Relaxed surfaces of PrBr2C12 (Imma)

Miller indices refer to the conventional cell with roughly a = 7.4 Å, b = 8.5 Å, c = 14.2 Å. A slab's termination, or an adsorbate's site, needn't be the most stable one. Unless it was free, the lattice is the bulk crystal's, which may come from another functional.

A (101) slab (8 Br, 48 C and 4 Pr atoms), relaxed in r2SCAN+rVV10 with the first 20 atoms held:
60
Lattice="8.5362 0 0 -4.2681 7.9097 0 0 0 27.5798" pbc="T T F"
C 0.708 5.587 12.138
C 3.56 5.587 12.138
C -0.708 5.612 12.152
C 4.977 5.612 12.152
Pr 6.402 2.314 13.21
C 1.425 4.992 13.222
C 2.843 4.992 13.222
C -1.425 5.049 13.252
C 5.693 5.049 13.252
Br -0.161 0.483 14.336
Br 4.429 0.483 14.336
C 0.707 4.421 14.328
C 3.561 4.421 14.328
C -0.707 4.454 14.345
C 4.976 4.454 14.345
C 1.425 3.826 15.421
C 2.843 3.826 15.421
C -1.425 3.883 15.451
C 5.693 3.883 15.451
Pr 2.134 6.561 15.462
Br -0.07 4.15 7.752
Br 4.338 4.15 7.752
C 4.936 0.302 8.041
C 7.868 0.302 8.041
C 0.585 0.178 8.073
C 3.683 0.178 8.073
Pr 6.402 2.563 8.631
C -2.832 7.521 9.007
C -1.436 7.521 9.007
C 1.434 7.468 8.983
C 2.834 7.468 8.983
C 0.707 6.821 10.023
C 3.561 6.821 10.023
C -3.561 6.865 10.051
C -0.708 6.865 10.051
Br -0.251 2.338 11.078
Br 4.519 2.338 11.078
C -2.845 6.236 11.103
C -1.423 6.236 11.103
C 1.422 6.177 11.068
C 2.846 6.177 11.068
C 0.705 3.247 16.51
C 3.563 3.247 16.51
C -0.705 3.267 16.521
C 4.973 3.267 16.521
C 1.42 2.649 17.579
C 2.848 2.649 17.579
C -1.42 2.653 17.579
C 5.689 2.653 17.579
Br 0.21 6.403 17.708
Br 4.058 6.403 17.708
C -0.726 1.978 18.612
C 0.671 2.018 18.627
C 3.597 2.018 18.627
C 4.994 1.978 18.612
C 5.718 1.124 19.487
C 7.086 1.124 19.487
C 1.516 1.415 19.57
C 2.752 1.415 19.57
Pr 2.134 6.834 19.823

A (213) slab (16 Br, 96 C and 8 Pr atoms), relaxed in r2SCAN+rVV10 with the first 46 atoms held:
120
Lattice="8.9877 0 0 -3.9362 17.913 0 0 0 26.5208" pbc="T T F"
Pr 2.882 1.221 11.245
C 0.657 4.234 11.199
C 2.346 10.189 11.186
C 1.192 6.616 11.446
C 2.836 12.597 11.405
C 1.695 9.023 11.659
C 3.375 14.992 11.671
C 2.163 11.435 11.861
C 3.887 17.398 11.914
C 8.29 1.898 12.116
C 2.674 13.841 12.104
C -0.194 4.304 12.329
C 3.213 16.236 12.37
Pr -1.884 9.699 12.53
C 7.64 0.731 12.589
Br 3.903 3.58 12.626
C 0.341 6.687 12.576
Br -2.559 12.537 12.626
C 8.114 3.131 12.79
C 0.859 9.087 12.816
C -0.354 5.533 13.015
C 1.319 11.504 13.022
C 1.81 13.916 13.249
C 0.186 7.925 13.272
C 0.676 10.337 13.499
C 2.349 16.309 13.506
C 6.806 0.797 13.731
C 1.136 12.754 13.705
Br 2.029 0.348 13.895
C 7.28 3.197 13.932
Br 4.555 9.305 13.895
C 1.655 15.154 13.945
Pr 3.88 12.142 13.991
C -1.217 5.605 14.151
C 2.19 17.537 14.192
C 6.629 2.03 14.405
C -0.678 8 14.417
C 7.097 4.443 14.607
C -0.167 10.406 14.66
C -1.379 6.849 14.85
C 0.301 12.819 14.862
C -0.84 9.244 15.116
C 0.804 15.225 15.075
Pr 3.05 2.707 15.276
C -0.35 11.652 15.335
C 1.339 17.608 15.322
Br 2.112 15.295 7.314
Br -0.528 6.541 7.576
C 3.545 4.658 8.32
C 4.083 5.842 8.349
C 5.487 12.047 8.259
C -3.068 14.642 8.381
C 4.657 9.439 8.5
C -2.509 17.135 8.517
Pr 6.107 7.458 8.687
C 4.75 10.949 8.653
C 5.367 13.425 8.722
C 2.098 1.605 8.823
C -3.18 15.949 8.898
C 2.585 4.064 9.143
C 1.248 0.479 9.155
C 3.106 6.411 9.328
C 1.805 2.876 9.397
C 3.601 8.993 9.396
Pr 2.111 16.655 9.628
C 3.798 11.298 9.661
C 2.295 5.316 9.802
C 2.92 7.726 9.847
Br -1.102 9.847 9.84
Br 5.583 1.535 9.888
C 4.432 13.641 9.853
C 3.155 10.151 10.093
C 4.925 16.063 10.073
C 0.306 0.586 10.26
C 3.68 12.528 10.276
C 0.816 3.013 10.477
C 4.262 14.887 10.526
C 4.724 17.314 10.747
C 1.347 5.392 10.796
C 0.125 1.839 10.939
C 1.943 7.79 10.966
Br -0.296 16.23 11.124
Br 6.025 7.074 11.59
Br 4.958 14.767 14.93
Br 2.291 5.611 15.397
C 5.807 2.089 15.582
C 0.053 14.052 15.554
C 0.649 16.449 15.725
C 6.26 4.527 15.774
C 5.116 0.915 16.044
C 6.721 6.955 15.995
C -1.684 9.313 16.245
C 5.626 3.342 16.261
C 6.059 5.778 16.448
C -1.16 11.69 16.427
Br 0.349 2.393 16.633
C 6.551 8.2 16.668
Br 3.097 11.994 16.681
C -0.924 14.115 16.673
C -0.299 16.526 16.718
Pr -0.115 5.186 16.893
C -1.803 10.543 16.86
C 4.127 1.052 17.124
C -1.605 12.848 17.125
C -1.11 15.43 17.193
C 4.684 3.449 17.365
C -0.589 17.777 17.378
C 5.176 5.893 17.623
C 3.833 2.323 17.698
C 5.617 8.416 17.798
Pr 4.877 14.383 17.833
C 6.234 10.892 17.868
C 4.505 4.707 18.004
C -2.661 12.402 18.021
C 5.064 7.199 18.14
C -2.087 15.999 18.172
C -1.55 17.183 18.201
C 5.497 9.794 18.262
Br 2.524 15.3 18.944
Br -0.116 6.546 19.207

A (112) slab (20 Br, 120 C and 10 Pr atoms), relaxed in r2SCAN+rVV10:
150
Lattice="8.9877 0 0 0.9979 11.2605 0 0 0 37.4325" pbc="T T F"
Br 8.336 8.175 7.745
Pr 6.579 5.803 8.135
Br 8.202 3.522 8.349
C 4.649 7.469 8.534
C 4.289 6.102 8.688
C 3.83 1.849 8.846
C 4.346 10.615 8.953
C 3.103 0.692 9.238
C 3.684 3.045 9.151
C 3.648 8.265 9.256
C 3.136 6.021 9.549
C 3.456 9.658 9.503
Pr 6.294 9.197 9.554
C 2.668 3.608 9.947
C 2.797 7.344 9.903
Br 6.593 0.671 10.075
C 2.047 1.163 10.173
C 2.435 4.979 10.199
C 1.867 2.551 10.527
C 2.452 10.045 10.48
C 1.286 0.15 10.835
Br 6.74 6.57 10.935
C 1.894 7.693 10.88
C 1.475 5.303 11.218
C 1.723 9.064 11.195
Pr 4.321 1.528 11.586
C 0.936 2.904 11.554
C 1.248 6.657 11.589
C 0.401 0.517 11.895
C 0.784 4.274 11.915
C 0.229 1.886 12.242
C 0.884 9.407 12.273
Br 5.432 9.995 12.387
C 9.712 10.771 12.627
C 9.407 7.006 12.665
Br 4.524 4.18 12.983
C 8.915 4.618 12.999
C 9.226 8.379 13.009
C 8.365 2.234 13.326
C 8.749 5.978 13.376
C 8.218 3.596 13.703
C 8.873 11.112 13.716
C 7.695 1.216 14.059
C 8.396 8.729 14.094
Br 2.843 1.247 14.418
C 7.876 6.328 14.436
C 8.216 10.093 14.45
C 7.381 3.936 14.794
C 7.71 7.707 14.804
C 6.866 1.558 15.158
C 7.201 5.303 15.154
C 6.71 2.917 15.518
Br 2.604 6.602 15.452
C 7.353 10.436 15.521
Pr 3.354 3.763 15.638
C 6.19 0.534 15.885
C 6.834 8.055 15.877
C 6.341 5.657 16.24
C 6.657 9.422 16.23
C 5.862 3.261 16.612
C 6.158 7.032 16.597
Pr 9.058 6.492 16.917
C 5.328 0.876 16.955
C 5.667 4.639 16.96
Br 0.837 3.667 17.175
C 5.154 2.244 17.312
C 5.793 9.764 17.298
C 5.282 7.377 17.665
C 5.622 11.124 17.655
Br 9.787 9.192 17.799
C 4.769 4.989 18.02
C 5.099 8.739 18.01
C 4.254 2.598 18.368
C 4.588 6.361 18.368
C 3.742 0.212 18.716
C 4.068 3.974 18.717
C 3.556 1.588 19.065
C 4.22 9.086 19.064
C 3.709 6.707 19.422
C 4.039 10.457 19.413
Br 8.009 6.254 19.633
C 3.186 4.322 19.778
C 3.527 8.07 19.768
C 2.656 1.942 20.121
C 3.015 5.683 20.135
Br 6.973 0.519 20.257
C 2.482 3.31 20.478
Pr 8.738 8.954 20.515
C 3.142 10.808 20.473
C 1.948 0.925 20.82
C 2.651 8.415 20.835
C 2.151 6.024 21.202
C 2.467 9.789 21.193
C 1.62 3.651 21.547
C 1.974 7.392 21.556
Pr 4.456 0.423 21.795
C 1.101 1.269 21.914
C 1.455 5.011 21.912
Br 6.204 8.844 21.98
C 0.944 2.628 22.274
C 1.607 10.144 22.278
C 0.429 0.25 22.638
C 1.098 7.739 22.628
Br 4.967 2.939 23.015
C 0.593 5.353 22.983
C 0.932 9.119 22.996
C 9.4 6.718 23.338
C 9.103 2.97 23.374
C 8.58 0.59 23.729
C 8.923 4.334 23.716
C 8.433 1.952 24.107
C 9.046 9.468 24.056
Br 3.286 0.006 24.45
C 8.57 7.068 24.424
C 8.881 10.829 24.434
C 8.084 4.676 24.806
C 8.389 8.441 24.768
Br 3.376 5.451 25.046
C 7.582 2.299 25.191
C 7.924 6.039 25.16
C 7.409 3.669 25.538
C 8.024 11.172 25.518
Pr 3.49 2.658 25.846
C 7.56 8.79 25.844
C 6.874 1.282 25.878
C 7.085 6.383 26.238
C 7.333 10.144 26.214
Br 2.068 8.876 26.498
C 6.524 4.036 26.598
C 6.914 7.753 26.553
C 5.943 1.634 26.905
C 6.356 5.401 26.953
C 6.374 10.468 27.233
C 5.764 3.023 27.259
Br 1.218 3.515 27.357
C 5.142 0.578 27.486
C 6.011 8.102 27.529
C 5.353 5.789 27.929
Pr 2.515 6.25 27.878
C 5.672 9.425 27.883
C 4.707 3.494 28.195
C 5.16 7.181 28.177
C 4.127 1.141 28.282
C 4.462 4.832 28.479
C 3.981 2.337 28.586
C 4.519 9.344 28.745
C 4.16 7.977 28.899
Br 8.596 0.664 29.083
Pr 2.23 9.643 29.298
Br 9.46 7.272 29.687

A (100) slab (12 Br, 72 C and 6 Pr atoms), relaxed in r2SCAN+rVV10 with the first 34 atoms held:
90
Lattice="8.5362 0 0 0 13.9758 0 0 0 26.6771" pbc="T T F"
Br 4.429 3.494 11.486
Br 8.375 3.494 11.486
Br 0.161 10.482 11.486
Br 4.107 10.482 11.486
C 1.425 0.032 12.094
C 2.843 0.032 12.094
C 0.708 6.974 12.113
C 3.56 6.974 12.113
C 4.977 7.002 12.113
C 7.828 7.002 12.113
C 5.693 13.944 12.094
C 7.111 13.944 12.094
C 0.707 0.019 13.339
C 3.561 0.019 13.339
Pr 6.402 2.403 13.339
C 1.418 6.963 13.339
C 2.85 6.963 13.339
C 5.686 7.013 13.339
C 7.118 7.013 13.339
Pr 2.134 11.572 13.339
C 4.976 13.957 13.339
C 7.829 13.957 13.339
C 1.425 0.032 14.583
C 2.843 0.032 14.583
C 0.708 6.974 14.564
C 3.56 6.974 14.564
C 4.977 7.002 14.564
C 7.828 7.002 14.564
C 5.693 13.944 14.583
C 7.111 13.944 14.583
Br 4.429 3.494 15.191
Br 8.375 3.494 15.191
Br 0.161 10.482 15.191
Br 4.107 10.482 15.191
Br 6.382 2.841 7.354
Br 2.114 11.135 7.354
C 0.617 0.028 8.512
C 3.651 0.025 8.511
C 5.758 6.929 8.46
C 7.046 6.929 8.46
C 1.49 7.046 8.46
C 2.778 7.047 8.46
C 4.885 13.948 8.512
C 7.919 13.951 8.511
Pr 6.401 4.508 9.469
Pr 2.133 9.467 9.469
C 1.435 0.036 9.635
C 2.834 0.035 9.634
C 0.7 6.986 9.64
C 3.568 6.986 9.64
C 4.968 6.99 9.64
C 7.836 6.99 9.64
C 5.703 13.94 9.635
C 7.102 13.941 9.634
C 0.708 0.016 10.858
C 3.561 0.016 10.858
C 1.427 6.965 10.881
C 2.841 6.965 10.881
C 5.695 7.011 10.881
C 7.109 7.011 10.881
C 4.976 13.96 10.858
C 7.829 13.96 10.858
C 0.708 0.016 15.819
C 3.56 0.016 15.819
C 1.427 6.965 15.796
C 2.841 6.965 15.796
C 5.695 7.011 15.796
C 7.109 7.011 15.796
C 4.976 13.96 15.819
C 7.829 13.96 15.819
C 1.434 0.035 17.043
C 2.833 0.036 17.042
C 0.7 6.986 17.037
C 3.568 6.986 17.037
C 4.968 6.99 17.037
C 7.836 6.99 17.037
C 5.702 13.941 17.043
C 7.101 13.94 17.042
Pr 6.403 4.508 17.208
Pr 2.135 9.467 17.208
C 0.617 0.025 18.166
C 3.651 0.028 18.166
C 5.758 6.929 18.217
C 7.046 6.929 18.217
C 1.49 7.047 18.217
C 2.778 7.046 18.217
C 7.919 13.948 18.166
C 4.885 13.951 18.166
Br 6.422 2.841 19.323
Br 2.154 11.135 19.323

A (102) slab (20 Br, 120 C and 10 Pr atoms), relaxed in r2SCAN+rVV10 with the first 56 atoms held:
150
Lattice="8.5362 0 0 0 20.3725 0 0 0 28.3071" pbc="T T F"
C 0.708 5.676 12.032
C 3.56 5.676 12.032
C 5.693 15.863 12.005
C 7.111 15.863 12.005
C 4.977 5.695 12.052
C 7.828 5.695 12.052
Pr 2.134 9.139 12.089
C 1.425 15.908 12.052
C 2.843 15.908 12.052
C 1.418 4.777 12.864
C 2.85 4.777 12.864
C 5.686 4.811 12.901
C 7.118 4.811 12.901
C 0.707 14.993 12.896
C 3.561 14.993 12.896
C 4.976 14.967 12.869
C 7.829 14.967 12.869
Pr 6.402 0.449 13.676
C 0.708 3.893 13.713
C 3.56 3.893 13.713
C 4.977 3.912 13.733
C 7.828 3.912 13.733
C 5.693 14.053 13.713
C 7.111 14.053 13.713
C 1.425 14.097 13.76
C 2.843 14.097 13.76
Br 0.161 8.539 14.154
Br 4.107 8.539 14.154
Br 4.429 18.725 14.154
Br 8.375 18.725 14.154
C 1.425 2.981 14.548
C 2.843 2.981 14.548
C 5.693 3.025 14.594
C 7.111 3.025 14.594
C 0.708 13.185 14.594
C 3.56 13.185 14.594
C 4.977 13.166 14.574
C 7.828 13.166 14.574
Pr 6.402 16.629 14.631
C 0.707 2.085 15.411
C 3.561 2.085 15.411
C 4.976 2.11 15.438
C 7.829 2.11 15.438
C 1.418 12.301 15.443
C 2.85 12.301 15.443
C 5.686 12.267 15.406
C 7.118 12.267 15.406
Pr 2.134 7.939 16.218
C 1.425 1.17 16.255
C 2.843 1.17 16.255
C 5.693 1.214 16.302
C 7.111 1.214 16.302
C 0.708 11.402 16.276
C 3.56 11.402 16.276
C 4.977 11.383 16.255
C 7.828 11.383 16.255
Pr 6.402 6.368 6.831
C 1.519 8.311 6.794
C 2.749 8.311 6.794
C 5.018 8.049 7.853
C 7.787 8.049 7.853
C 0.626 8.122 7.868
C 3.642 8.122 7.868
Br 4.587 4.337 8.161
Br 8.217 4.337 8.161
C 0.636 0.268 8.267
C 3.632 0.268 8.267
C 4.928 0.351 8.27
C 7.877 0.351 8.27
C 1.432 19.7 8.938
C 2.836 19.7 8.938
C 5.694 19.686 8.908
C 7.11 19.686 8.908
C 5.682 7.789 9.073
C 7.122 7.789 9.073
C 1.423 7.852 9.073
C 2.845 7.852 9.073
Br 0.062 14.087 9.073
Br 4.206 14.087 9.073
Pr 6.402 2.186 9.279
C 0.708 18.721 9.68
C 3.56 18.721 9.68
C 4.979 18.704 9.654
C 7.826 18.704 9.654
C 0.708 7.299 10.186
C 3.56 7.299 10.186
C 4.978 7.287 10.199
C 7.827 7.287 10.199
C 5.691 17.733 10.411
C 7.113 17.733 10.411
C 1.423 17.764 10.454
C 2.845 17.764 10.454
Pr 2.134 13.416 10.721
C 1.424 6.524 11.151
C 2.844 6.524 11.151
C 5.691 6.55 11.18
C 7.113 6.55 11.18
C 0.709 16.822 11.229
C 3.559 16.822 11.229
C 4.979 16.802 11.206
C 7.825 16.802 11.206
Br 0.236 11.151 11.436
Br 4.032 11.151 11.436
Br 4.568 1.377 11.591
Br 8.236 1.377 11.591
Br 4.515 15.707 16.631
Br 8.289 15.707 16.631
Br 0.243 5.93 16.869
Br 4.025 5.93 16.869
C 0.706 0.252 17.078
C 3.562 0.252 17.078
C 4.976 0.263 17.092
C 7.828 0.263 17.092
C 1.424 10.578 17.183
C 2.844 10.578 17.183
C 5.691 10.567 17.165
C 7.113 10.567 17.165
Pr 2.134 3.648 17.61
C 1.419 19.673 17.853
C 2.849 19.673 17.853
C 5.689 19.672 17.854
C 7.115 19.672 17.854
C 0.71 9.87 18.198
C 3.558 9.87 18.198
C 4.979 9.895 18.192
C 7.826 9.895 18.192
C 0.672 18.697 18.591
C 3.597 18.697 18.591
C 5.002 18.664 18.575
C 7.803 18.664 18.575
Pr 6.402 15.27 18.941
C 5.718 17.567 19.135
C 7.087 17.567 19.135
Br 0.047 3.021 19.245
Br 4.221 3.021 19.245
C 1.516 17.792 19.24
C 2.752 17.792 19.24
C 1.421 9.394 19.346
C 2.847 9.394 19.346
C 5.68 9.489 19.356
C 7.124 9.489 19.356
Br 4.576 13.004 20.299
Br 8.229 13.004 20.299
C 0.628 9.206 20.566
C 3.641 9.206 20.566
C 5.018 9.302 20.585
C 7.787 9.302 20.585
C 1.519 9.071 21.648
C 2.749 9.071 21.648
Pr 6.402 11.04 21.574

A (112) slab (12 Br, 72 C and 6 Pr atoms), relaxed in r2SCAN+rVV10 with the first 32 atoms held:
90
Lattice="8.9877 0 0 0.9979 11.2605 0 0 0 28.6248" pbc="T T F"
C 3.75 6.706 12.148
C 4.041 10.455 12.108
Br 7.961 6.311 12.416
C 3.23 4.322 12.515
C 3.573 8.066 12.501
Br 7.309 0.449 12.582
C 2.69 1.94 12.849
C 3.07 5.681 12.881
C 2.535 3.31 13.223
Pr 8.982 8.935 13.181
C 3.198 10.805 13.217
C 2.017 0.924 13.575
C 2.738 8.411 13.607
Pr 4.76 0.399 14.001
C 2.219 6.025 13.96
C 2.555 9.79 13.965
C 1.685 3.654 14.301
C 2.064 7.395 14.333
Br 6.433 8.885 14.601
C 1.181 1.268 14.682
C 1.525 5.012 14.667
Br 5.781 3.024 14.766
C 1.004 2.628 15.034
C 1.712 10.14 15.074
C 0.53 0.252 15.424
C 1.2 7.747 15.425
C 0.661 5.359 15.751
C 1.038 9.124 15.8
C 9.158 2.971 16.126
C 9.487 6.736 16.126
C 8.684 0.595 16.516
C 8.975 4.344 16.477
Br 3.086 1.744 6.758
Br 2.431 6.337 7.712
C 6.887 1.593 8.099
C 6.758 2.801 8.338
C 7.588 10.348 8.417
C 6.324 0.422 8.628
Pr 3.279 3.736 8.56
C 7.132 7.981 8.863
C 6.829 9.357 9.048
C 6.598 5.658 9.164
C 5.948 3.284 9.382
Pr 8.949 6.432 9.426
C 6.271 7.02 9.429
C 5.369 0.856 9.66
C 5.785 4.668 9.732
C 5.219 2.232 10.041
Br 0.821 3.534 9.977
C 5.799 9.745 9.988
C 5.616 11.111 10.321
C 5.259 7.381 10.37
Br 1.053 8.995 10.521
C 4.808 4.994 10.742
C 5.068 8.744 10.688
C 4.293 2.596 11.086
C 4.59 6.365 11.072
C 3.718 0.212 11.378
C 4.114 3.974 11.445
C 3.554 1.588 11.754
C 4.219 9.087 11.764
Br 3.668 0.321 16.79
C 8.516 1.959 16.872
C 9.15 9.469 16.869
Br 3.498 4.276 17.225
C 8.581 7.088 17.181
C 9.001 10.829 17.231
C 8.078 4.686 17.532
C 8.427 8.459 17.555
C 7.627 2.31 17.917
C 7.859 6.059 17.864
C 7.36 3.676 18.22
C 8.113 11.181 18.282
C 6.917 1.289 18.579
Pr 1.666 5.877 18.613
C 7.532 8.806 18.606
C 6.877 6.379 18.862
C 7.366 10.181 18.966
C 6.267 4.052 19.087
Pr 3.209 2.083 19.222
C 6.764 7.75 19.227
Br 2.477 8.401 19.239
C 5.847 1.663 19.442
C 5.969 5.419 19.365
C 5.427 3.015 19.566
C 6.35 10.61 19.93
C 5.011 0.695 20.067
C 5.896 8.28 20.176
C 5.718 9.471 20.463
Br 1.213 3.821 20.578

A (215) slab (20 Br, 120 C and 10 Pr atoms), relaxed in r2SCAN+rVV10 with the first 58 atoms held:
150
Lattice="13.8072 0 0 2.5623 14.8306 0 0 0 26.3929" pbc="T T F"
C 7.424 6.636 11.213
C 3.672 11.573 11.202
Pr 4.644 4.126 11.275
C 9.078 4.812 11.377
C 5.308 9.737 11.427
Br 1.991 5.311 11.536
Br 10.175 12.726 11.536
C 10.703 2.983 11.583
C 6.972 7.924 11.593
C 8.636 6.125 11.739
C 12.348 1.156 11.777
C 10.279 4.293 11.92
C 2.79 14.189 11.924
C 11.91 2.456 12.136
C 4.459 12.374 12.098
C 13.579 0.641 12.31
C 6.091 10.538 12.314
C 7.734 8.706 12.495
C 4.021 13.675 12.457
C 9.398 6.907 12.641
Br 6.194 2.104 12.697
Br 14.379 9.52 12.697
C 5.667 11.847 12.651
C 11.062 5.094 12.807
C 7.291 10.019 12.857
C 12.697 3.257 13.032
C 8.945 8.195 13.021
Pr 11.725 10.704 12.959
C 0.545 1.432 13.227
C 10.623 6.394 13.166
C 12.279 4.569 13.361
Pr 15.813 11.952 13.434
C 4.786 14.461 13.372
C 6.44 12.638 13.536
C 13.914 2.732 13.586
Br 4.974 5.721 13.695
C 8.064 10.809 13.742
Br 13.159 13.137 13.695
C 1.771 0.919 13.752
C 9.71 8.982 13.936
C 5.997 13.951 13.898
C 11.397 7.184 14.083
C 7.64 12.119 14.079
C 13.066 5.369 14.257
C 9.271 10.282 14.295
C 0.89 3.533 14.473
C 10.94 8.467 14.469
C 12.627 6.67 14.616
C 2.533 1.701 14.654
C 14.273 4.843 14.81
C 6.759 14.733 14.8
Br 9.178 2.515 14.856
Br 3.555 9.93 14.856
C 2.09 3.014 15.016
C 8.423 12.919 14.966
Pr 6.524 3.7 15.118
C 3.744 1.19 15.18
C 10.058 11.083 15.191
Br 8.187 9.024 7.922
C 13.75 9.806 8.203
C 11.989 11.675 8.178
Br 13.841 1.362 8.255
C 3.455 6.093 8.261
C 1.758 7.969 8.25
C 11.803 13.053 8.379
C 10.54 13.94 8.438
C 13.332 11.096 8.458
C 5.056 4.233 8.591
C 14.979 9.182 8.55
Pr 5.595 9.801 8.64
C 2.943 7.361 8.657
C 4.642 5.563 8.834
C 8.426 0.38 8.941
C 6.699 2.298 8.916
Pr 9.657 11.655 8.894
Br 6.559 12.397 9.024
C 12.85 13.808 8.958
C 6.232 3.632 9.077
C 14.319 11.897 9.175
C 9.799 0.214 9.332
C 7.885 1.744 9.304
C 2.054 9.988 9.437
Br 12.638 5.208 9.496
C 14.006 13.246 9.454
C 3.697 8.133 9.666
C 15.49 11.334 9.715
C 5.445 6.373 9.756
C 7.102 4.512 9.924
C 3.233 9.432 10.023
C 8.724 2.648 10.148
C 4.946 7.629 10.185
C 10.485 0.964 10.266
C 6.676 5.842 10.271
Pr 14.171 3.094 10.357
C 14.723 13.991 10.4
C 8.307 3.981 10.473
Br 3.063 1.809 10.577
Br 10.975 9.341 10.559
C 2.488 12.116 10.617
C 9.952 2.206 10.686
C 11.664 0.422 10.803
C 4.068 10.247 10.893
C 15.877 13.431 10.969
C 5.747 8.437 11.069
C 7.983 14.219 15.324
C 11.661 9.225 15.424
C 9.663 12.409 15.5
C 13.312 7.404 15.59
C 1.217 5.62 15.706
Br 8.105 6.017 15.816
C 11.243 10.54 15.776
Br 2.756 13.315 15.834
C 2.861 3.845 15.92
Pr 10.804 4.732 16.036
C 12.815 8.665 15.992
C 4.492 1.983 16.122
C 14.491 6.862 16.127
C 6.223 0.197 16.208
C 2.445 5.177 16.245
C 10.497 13.224 16.37
C 4.067 3.314 16.469
C 5.723 1.453 16.637
C 12.048 11.323 16.678
C 10.033 14.523 16.727
Br 12.337 2.617 16.897
C 13.532 9.411 16.939
C 11.677 12.668 16.956
C 3.283 6.082 17.089
C 1.369 7.612 17.061
C 13.219 10.759 17.218
C 4.936 4.194 17.316
C 14.688 8.849 17.435
Br 7.172 10.259 17.368
C 4.469 5.527 17.477
C 2.743 7.445 17.452
Pr 4.073 11.001 17.499
C 6.526 2.263 17.559
C 8.226 0.464 17.736
C 6.113 3.593 17.802
Pr 8.136 12.855 17.753
C 12.559 13.474 17.843
C 14.206 11.561 17.934
C 3.19 8.716 17.955
C 1.927 9.603 18.014
C 7.713 1.733 18.132
Br 11.135 6.463 18.138
C 11.972 14.688 18.142
C 15.548 10.982 18.215
C 13.788 12.85 18.19
Br 5.543 13.632 18.471

A (102) slab (20 Br, 120 C and 10 Pr atoms), relaxed in r2SCAN+rVV10 with the first 60 atoms held:
150
Lattice="8.5362 0 0 0 20.3725 0 0 0 29.9962" pbc="T T F"
C 1.418 4.777 12.86
C 2.85 4.777 12.86
C 5.686 4.811 12.896
C 7.118 4.811 12.896
C 0.707 14.993 12.891
C 3.561 14.993 12.891
C 4.976 14.967 12.864
C 7.829 14.967 12.864
Pr 6.402 0.449 13.671
C 0.708 3.893 13.708
C 3.56 3.893 13.708
C 4.977 3.912 13.729
C 7.828 3.912 13.729
C 5.693 14.053 13.708
C 7.111 14.053 13.708
C 1.425 14.097 13.755
C 2.843 14.097 13.755
Br 0.161 8.539 14.149
Br 4.107 8.539 14.149
Br 4.429 18.725 14.149
Br 8.375 18.725 14.149
C 1.425 2.981 14.543
C 2.843 2.981 14.543
C 5.693 3.025 14.59
C 7.111 3.025 14.59
C 0.708 13.185 14.59
C 3.56 13.185 14.59
C 4.977 13.166 14.569
C 7.828 13.166 14.569
Pr 6.402 16.629 14.627
C 0.707 2.085 15.406
C 3.561 2.085 15.406
C 4.976 2.11 15.434
C 7.829 2.11 15.434
C 1.418 12.301 15.438
C 2.85 12.301 15.438
C 5.686 12.267 15.402
C 7.118 12.267 15.402
Pr 2.134 7.939 16.214
C 1.425 1.17 16.25
C 2.843 1.17 16.25
C 5.693 1.214 16.297
C 7.111 1.214 16.297
C 0.708 11.402 16.271
C 3.56 11.402 16.271
C 4.977 11.383 16.25
C 7.828 11.383 16.25
Br 0.161 5.843 16.691
Br 4.107 5.843 16.691
Br 4.429 16.029 16.691
Br 8.375 16.029 16.691
C 0.708 0.283 17.111
C 3.56 0.283 17.111
C 4.977 0.303 17.132
C 7.828 0.303 17.132
C 1.425 10.515 17.132
C 2.843 10.515 17.132
C 5.693 10.471 17.085
C 7.111 10.471 17.085
Pr 2.134 3.746 17.169
Br 6.007 9.384 6.787
C 7.947 0.267 8.305
C 0.633 0.322 8.443
Br 5.332 4.298 8.426
Pr 6.242 7.305 8.574
C 5.697 19.724 8.941
C 7.079 19.686 8.899
C 1.549 19.849 9.096
C 2.934 19.933 9.174
Pr 4.672 1.456 9.415
C 7.863 18.708 9.637
C 5.017 18.749 9.696
C 0.751 18.771 9.709
C 3.575 18.82 9.772
C 7.861 7.562 10.435
C 5.715 17.736 10.403
C 7.144 17.728 10.383
C 1.445 17.799 10.464
C 2.868 17.81 10.472
C 4.932 7.648 10.558
C 0.678 7.652 10.567
C 3.574 7.696 10.625
Pr 2.125 13.49 11.147
C 7.118 6.621 11.234
Br 0.115 11.5 11.19
Br 4.114 11.486 11.234
C 0.723 16.822 11.214
C 3.577 16.825 11.221
C 4.994 16.794 11.19
C 7.848 16.789 11.18
Br 7.291 1.656 11.268
C 1.412 6.649 11.283
C 5.68 6.649 11.271
C 2.848 6.662 11.301
Pr 2.099 9.286 11.84
C 0.705 5.686 12.043
C 5.701 15.858 11.999
C 7.12 15.859 11.998
Br 3.807 1.049 12.125
C 3.559 5.702 12.059
C 4.979 5.715 12.071
C 7.822 5.7 12.052
C 1.434 15.936 12.075
C 2.852 15.94 12.074
C 2.852 19.759 17.942
C 5.693 19.758 17.947
C 0.703 9.63 17.991
C 3.565 9.631 17.991
C 4.988 9.6 17.955
C 7.816 9.601 17.956
C 1.429 19.783 17.955
C 7.118 19.785 17.96
Br 5.797 13.359 18.606
C 3.556 18.813 18.736
C 5.004 18.779 18.702
C 5.693 8.712 18.806
C 7.111 8.712 18.806
C 0.716 18.919 18.81
C 7.829 18.893 18.789
C 1.419 8.75 18.858
C 2.85 8.75 18.858
Br 2.043 13.518 18.946
Br 0.156 3.081 19.013
Br 4.105 3.081 19.017
C 5.695 17.751 19.397
C 7.093 17.882 19.49
C 4.98 7.816 19.649
C 7.825 7.816 19.65
C 2.873 17.894 19.556
C 1.486 18.017 19.623
C 0.704 7.828 19.672
C 3.565 7.828 19.672
Pr 8.025 14.65 19.705
Pr 4.171 15.737 19.835
C 7.864 16.969 20.294
C 5.693 6.886 20.449
C 7.112 6.885 20.449
C 0.634 17.174 20.373
C 1.424 6.907 20.48
C 2.845 6.907 20.48
C 7.842 5.952 21.25
C 0.695 5.964 21.268
C 3.574 5.964 21.268
C 4.963 5.953 21.25
Br 1.655 15.897 21.655
Br 5.97 14.643 21.93
C 1.52 5.11 21.986
C 2.748 5.111 21.986
C 5.788 5.09 21.957
C 7.017 5.09 21.957
